Relaxed point defects in Na5Ca7Co4N12 (Pm)

Each is one defect in a periodic cell, named by the atoms that it adds and removes. Nearby atoms may have rearranged, and its site needn't be the most stable one. Unless it was free, the lattice is the bulk crystal's, which may come from another functional.

One N vacancy (Ca28Co16N47Na20, net moment 5 μB), relaxed in r2SCAN:
111
Lattice="12.9531 0.0159 -0.1093 5.67 9.7868 6.5154 16.9859 9.7816 19.5748" pbc="T T T"
Co 10.667 2.457 1.939
Co 4.21 2.433 2.01
Ca 13.629 2.438 2.511
Ca 7.174 2.454 2.551
N 11.232 2.449 3.602
N 4.827 2.43 3.654
Ca 11.453 4.909 3.849
Ca 4.988 4.887 3.909
Co 14.393 4.913 4.407
Co 7.924 4.906 4.472
N 9.45 4.911 5.337
N 15.927 4.911 5.259
N 13.108 4.897 5.546
Ca 9.674 7.348 5.544
Ca 16.15 7.35 5.469
N 6.639 4.883 5.61
Na 12.904 7.349 5.798
Na 6.43 7.339 5.861
Na 17.839 4.911 7.106
Na 11.328 9.794 7.149
Na 17.848 9.801 7.102
Na 11.366 4.899 7.16
N 17.622 7.397 7.321
Ca 14.575 4.903 7.413
N 11.164 7.392 7.385
Na 14.569 9.795 7.447
Ca 8.094 4.906 7.488
N 14.821 7.301 7.593
Na 8.069 9.786 7.566
N 8.35 7.305 7.685
Co 9.877 7.359 8.53
Co 16.331 7.353 8.46
Ca 19.294 7.376 9.03
Ca 12.837 7.346 9.072
N 19.428 4.911 9.298
N 12.973 4.905 9.359
N 13.039 9.798 9.49
N 19.302 9.803 9.475
N 16.901 7.352 10.123
N 10.492 7.347 10.175
Ca 16.964 9.798 10.195
Ca 10.597 9.785 10.421
Co 20.091 9.795 10.948
Co 13.531 9.789 11.092
N 15.111 9.796 11.702
N 21.578 9.802 11.727
Ca 21.804 7.359 12.006
Ca 21.808 12.238 12
Ca 15.328 7.328 12.063
Ca 15.335 12.258 12.056
N 12.266 9.775 12.155
Na 18.594 7.322 12.289
Na 18.599 12.258 12.288
Na 12.085 7.33 12.388
Na 12.09 12.224 12.384
Na 23.467 9.799 13.604
Na 16.934 9.796 13.673
N 16.847 7.435 13.886
N 23.295 7.389 13.862
N 16.851 12.161 13.884
N 23.298 12.212 13.86
Na 20.317 9.795 14.042
N 20.479 7.295 14.149
Na 13.759 9.784 14.087
N 20.481 12.29 14.149
N 14.025 7.278 14.205
N 14.029 12.286 14.2
Co 15.558 12.221 15.032
Co 22.006 12.239 14.993
Ca 24.973 12.251 15.537
Ca 18.51 12.242 15.592
N 25.131 9.803 15.933
N 18.673 9.796 15.983
N 22.61 12.228 16.642
N 16.153 12.22 16.683
Ca 22.732 9.794 16.846
Ca 16.263 9.784 16.904
Ca 22.782 14.679 16.894
Ca 16.318 14.681 16.955
Co 25.631 9.794 17.533
Co 19.254 14.681 17.52
Co 25.722 14.687 17.452
Co 19.165 9.786 17.59
N 27.206 9.799 18.136
N 20.735 9.792 18.204
N 27.255 14.686 18.304
N 20.78 14.674 18.384
Ca 27.474 12.249 18.52
N 24.366 9.785 18.602
Ca 20.997 12.237 18.596
N 24.436 14.67 18.591
N 17.9 9.773 18.656
N 17.968 14.659 18.657
Na 17.753 12.216 18.918
Na 24.226 12.226 18.854
Na 22.694 14.689 20.205
Na 29.168 14.69 20.153
N 22.483 12.192 20.443
N 28.943 12.204 20.377
Ca 19.422 14.662 20.535
Ca 25.903 14.683 20.458
N 26.142 12.28 20.65
N 19.669 12.258 20.742
Co 27.673 17.14 21.514
Co 21.224 17.142 21.553
Ca 24.173 17.129 22.113
Ca 30.635 17.133 22.059
N 30.755 14.691 22.342
N 24.299 14.683 22.402
N 21.816 17.126 23.204
N 28.272 17.138 23.165
